Relaxed structures: W(110) on Ti2N(101) (anti-rutile structure)

The metal film is strained to fit the substrate, and the learned potential PET-MAD placed it. DFT then relaxed the substrate's upper half and the film's two nearest planes, with the rest of the film rigid.

The substrate's slab alone (24 N and 48 Ti atoms), relaxed in r2SCAN+rVV10:
72
Lattice="-5.7764 0 0 0 -14.7748 0 0 0 28.6268" pbc="T T F"
Ti -4.244 -11.367 5.503
Ti -1.361 -10.8 5.5
Ti -4.244 -6.443 5.503
Ti -1.361 -5.875 5.5
Ti -4.244 -1.518 5.503
Ti -1.361 -0.95 5.5
N -3.103 -14.718 5.941
N -0.214 -12.368 5.941
N -3.103 -9.793 5.941
N -0.214 -7.443 5.941
N -3.103 -4.868 5.941
N -0.214 -2.518 5.941
Ti -4.846 -13.869 6.745
Ti -1.957 -13.219 6.743
Ti -4.846 -8.944 6.745
Ti -1.957 -8.294 6.743
Ti -4.846 -4.019 6.745
Ti -1.957 -3.369 6.743
Ti -0.134 -11.336 7.863
Ti -3.022 -10.827 7.863
Ti -0.134 -6.412 7.863
Ti -3.022 -5.902 7.863
Ti -0.134 -1.486 7.863
Ti -3.022 -0.977 7.863
N -4.722 -14.768 8.602
N -1.834 -12.32 8.602
N -4.722 -9.843 8.602
N -1.834 -7.395 8.602
N -4.722 -4.918 8.602
N -1.834 -2.47 8.602
Ti -0.598 -13.774 9.362
Ti -3.486 -13.313 9.362
Ti -0.598 -8.849 9.362
Ti -3.486 -8.388 9.362
Ti -0.598 -3.924 9.362
Ti -3.486 -3.463 9.362
Ti -1.754 -11.331 10.425
Ti -4.642 -10.833 10.425
Ti -1.754 -6.406 10.425
Ti -4.642 -5.908 10.425
Ti -1.754 -1.481 10.425
Ti -4.642 -0.983 10.425
N -3.422 -12.307 11.173
N -0.534 -9.856 11.171
N -3.422 -7.383 11.173
N -0.534 -4.931 11.171
N -3.422 -2.458 11.173
N -0.534 -0.007 11.171
Ti -2.249 -13.817 11.903
Ti -5.137 -13.272 11.903
Ti -2.249 -8.892 11.903
Ti -5.137 -8.347 11.903
Ti -2.249 -3.967 11.903
Ti -5.137 -3.422 11.903
Ti -3.288 -11.422 13.038
Ti -0.4 -10.742 13.037
Ti -3.288 -6.497 13.038
Ti -0.4 -5.817 13.037
Ti -3.288 -1.572 13.038
Ti -0.4 -0.892 13.037
N -5.045 -12.254 13.834
N -2.157 -9.911 13.834
N -5.045 -7.329 13.834
N -2.157 -4.986 13.834
N -5.045 -2.404 13.834
N -2.157 -0.061 13.834
Ti -3.919 -13.844 14.258
Ti -1.034 -13.243 14.257
Ti -3.919 -8.919 14.258
Ti -1.034 -8.319 14.257
Ti -3.919 -3.994 14.258
Ti -1.034 -3.393 14.257

The strained film alone (48 W atoms), relaxed in r2SCAN+rVV10:
48
Lattice="-5.7764 0 0 0 -14.7748 0 0 0 28.6268" pbc="T T F"
W -3.749 -13.582 16.638
W -0.861 -13.582 16.638
W -4.712 -11.12 16.638
W -1.824 -11.12 16.638
W -5.675 -8.657 16.638
W -2.787 -8.657 16.638
W -3.749 -6.195 16.638
W -0.861 -6.195 16.638
W -4.712 -3.732 16.638
W -1.824 -3.732 16.638
W -5.675 -1.27 16.638
W -2.787 -1.27 16.638
W -5.673 -12.353 18.783
W -2.785 -12.353 18.783
W -3.748 -9.89 18.783
W -0.86 -9.89 18.783
W -4.711 -7.428 18.783
W -1.823 -7.428 18.783
W -5.673 -4.965 18.783
W -2.785 -4.965 18.783
W -3.748 -2.503 18.783
W -0.86 -2.503 18.783
W -4.711 -0.04 18.783
W -1.823 -0.04 18.783
W -3.75 -13.584 21.02
W -0.862 -13.584 21.02
W -4.713 -11.121 21.02
W -1.824 -11.121 21.02
W -5.675 -8.659 21.02
W -2.787 -8.659 21.02
W -3.75 -6.197 21.02
W -0.862 -6.197 21.02
W -4.713 -3.734 21.02
W -1.824 -3.734 21.02
W -5.675 -1.272 21.02
W -2.787 -1.272 21.02
W -5.675 -12.353 23.256
W -2.787 -12.353 23.256
W -3.75 -9.89 23.256
W -0.862 -9.89 23.256
W -4.713 -7.428 23.256
W -1.825 -7.428 23.256
W -5.675 -4.965 23.256
W -2.787 -4.965 23.256
W -3.75 -2.503 23.256
W -0.862 -2.503 23.256
W -4.713 -0.04 23.256
W -1.825 -0.04 23.256
